Relaxed crystal structures

Ni3ZnB2 (C2/m), relaxed in PBE:
{"group": "C2/m", "cell": {"a": 9.513, "b": 2.884, "c": 8.453, "beta": 101.37}, "sites": [["Ni", "4i", 0.0054, 0, 0.212], ["Ni", "4i", 0.1382, 0, 0.5024], ["Ni", "4i", 0.2818, 0, 0.249], ["Zn", "4i", 0.3617, 0, 0.9751], ["B", "4i", 0.344, 0, 0.6844], ["B", "4i", 0.4853, 0, 0.3882]]}

Ir4ZnB3 (Amm2), relaxed in PBE:
{"group": "Amm2", "cell": {"a": 2.839, "b": 2.807, "c": 23.499}, "sites": [["Zn", "2a", 0, 0, 0], ["Ir", "2b", 0.5, 0, 0.5844], ["Ir", "2a", 0, 0, 0.6966], ["Ir", "2a", 0, 0, 0.3069], ["Ir", "2b", 0.5, 0, 0.4166], ["B", "2a", 0, 0, 0.1222], ["B", "2b", 0.5, 0, 0.2399], ["B", "2a", 0, 0, 0.8766]]}

Ta5ZnB4 (P4/m), relaxed in PBE:
{"group": "P4/m", "cell": {"a": 6.069, "c": 3.338}, "sites": [["Zn", "1a", 0, 0, 0], ["Ta", "1c", 0.5, 0.5, 0], ["Ta", "4k", 0.1736, 0.6813, 0.5], ["B", "4j", 0.402, 0.8886, 0]]}

Ta4ZnB4 (Immm), relaxed in PBE:
{"group": "Immm", "cell": {"a": 3.293, "b": 20.309, "c": 3.139}, "sites": [["Zn", "2a", 0, 0, 0], ["Ta", "4g", 0, 0.4203, 0], ["Ta", "4h", 0, 0.2957, 0.5], ["B", "4g", 0, 0.1194, 0], ["B", "4h", 0, 0.1672, 0.5]]}

W4ZnB4 (Immm), relaxed in PBE:
{"group": "Immm", "cell": {"a": 3.178, "b": 20.031, "c": 3.089}, "sites": [["Zn", "2a", 0, 0, 0], ["W", "4g", 0, 0.4159, 0], ["W", "4h", 0, 0.2938, 0.5], ["B", "4g", 0, 0.1181, 0], ["B", "4h", 0, 0.1681, 0.5]]}

Os5ZnB4 (P-6m2), relaxed in PBE:
{"group": "P-6m2", "cell": {"a": 2.87, "c": 15.796}, "sites": [["Zn", "1a", 0, 0, 0], ["Os", "2h", "1/3", "2/3", 0.1349], ["Os", "2h", "1/3", "2/3", 0.317], ["Os", "1d", "1/3", "2/3", 0.5], ["B", "2g", 0, 0, 0.2211], ["B", "2g", 0, 0, 0.4077]]}

Ta5ZnB2 (I4/mcm), relaxed in PBE:
{"group": "I4/mcm", "cell": {"a": 6.278, "c": 11.676}, "sites": [["Ta", "4c", 0, 0, 0], ["Ta", "16l", 0.1683, 0.6683, 0.1357], ["Zn", "4a", 0, 0, 0.25], ["B", "8h", 0.3814, 0.8814, 0]]}

Os9Zn2B8 (R3m), relaxed in PBE:
{"group": "R3m", "cell": {"a": 2.878, "c": 88.615}, "sites": [["Os", "3a", 0, 0, 0], ["Os", "3a", 0, 0, 0.0326], ["Os", "3a", 0, 0, 0.0651], ["Os", "3a", 0, 0, 0.0977], ["Os", "3a", 0, 0, 0.1302], ["Os", "3a", 0, 0, 0.9674], ["Os", "3a", 0, 0, 0.9349], ["Os", "3a", 0, 0, 0.9023], ["Os", "3a", 0, 0, 0.8698], ["B", "3a", 0, 0, 0.683], ["B", "3a", 0, 0, 0.7156], ["B", "3a", 0, 0, 0.7483], ["B", "3a", 0, 0, 0.7815], ["B", "3a", 0, 0, 0.6504], ["B", "3a", 0, 0, 0.6178], ["B", "3a", 0, 0, 0.585], ["B", "3a", 0, 0, 0.5519], ["Zn", "3a", 0, 0, 0.821], ["Zn", "3a", 0, 0, 0.5125]]}

Os5ZnB4 (P3m1), relaxed in PBE:
{"group": "P3m1", "cell": {"a": 2.873, "c": 31.58}, "sites": [["Os", "1a", 0, 0, 0], ["Os", "1a", 0, 0, 0.0913], ["Os", "1a", 0, 0, 0.1828], ["Os", "1a", 0, 0, 0.2743], ["Os", "1a", 0, 0, 0.3658], ["Os", "1a", 0, 0, 0.4573], ["Os", "1a", 0, 0, 0.5488], ["Os", "1a", 0, 0, 0.6402], ["Os", "1a", 0, 0, 0.7308], ["Os", "1b", "1/3", "2/3", 0.7971], ["B", "1b", "1/3", "2/3", 0.0433], ["B", "1b", "1/3", "2/3", 0.1365], ["B", "1b", "1/3", "2/3", 0.2285], ["B", "1b", "1/3", "2/3", 0.3201], ["B", "1b", "1/3", "2/3", 0.4117], ["B", "1b", "1/3", "2/3", 0.5033], ["B", "1b", "1/3", "2/3", 0.5951], ["B", "1b", "1/3", "2/3", 0.6871], ["Zn", "1a", 0, 0, 0.8641], ["Zn", "1b", "1/3", "2/3", 0.9323]]}

Os6ZnB3 (P-6m2), relaxed in PBE:
{"group": "P-6m2", "cell": {"a": 2.835, "c": 17.26}, "sites": [["Zn", "1a", 0, 0, 0], ["Os", "2h", "1/3", "2/3", 0.1259], ["Os", "2g", 0, 0, 0.2483], ["Os", "2g", 0, 0, 0.4157], ["B", "2h", "1/3", "2/3", 0.3295], ["B", "1d", "1/3", "2/3", 0.5]]}

Os7ZnB2 (P3m1), relaxed in PBE:
{"group": "P3m1", "cell": {"a": 2.806, "c": 37.492}, "sites": [["Os", "1a", 0, 0, 0], ["Os", "1a", 0, 0, 0.0774], ["Os", "1a", 0, 0, 0.1554], ["Os", "1a", 0, 0, 0.2334], ["Os", "1a", 0, 0, 0.3111], ["Os", "1b", "1/3", "2/3", 0.369], ["Os", "1a", 0, 0, 0.4265], ["Os", "1b", "1/3", "2/3", 0.4837], ["Os", "1a", 0, 0, 0.5409], ["Os", "1b", "1/3", "2/3", 0.5983], ["Os", "1a", 0, 0, 0.6561], ["Os", "1b", "1/3", "2/3", 0.713], ["Os", "1a", 0, 0, 0.769], ["Os", "1b", "1/3", "2/3", 0.9432], ["B", "1b", "1/3", "2/3", 0.0373], ["B", "1b", "1/3", "2/3", 0.1161], ["B", "1b", "1/3", "2/3", 0.1945], ["B", "1b", "1/3", "2/3", 0.2733], ["Zn", "1b", "1/3", "2/3", 0.8273], ["Zn", "1a", 0, 0, 0.8855]]}

Os7ZnB2 (P-3m1), relaxed in PBE:
{"group": "P-3m1", "cell": {"a": 2.806, "c": 37.483}, "sites": [["Zn", "2d", "1/3", "2/3", 0.0291], ["Os", "2d", "1/3", "2/3", 0.913], ["Os", "2d", "1/3", "2/3", 0.1438], ["Os", "2d", "1/3", "2/3", 0.2213], ["Os", "2d", "1/3", "2/3", 0.2991], ["Os", "2d", "1/3", "2/3", 0.6431], ["Os", "2d", "1/3", "2/3", 0.414], ["Os", "2d", "1/3", "2/3", 0.5288], ["B", "2d", "1/3", "2/3", 0.8186], ["B", "2d", "1/3", "2/3", 0.7393]]}
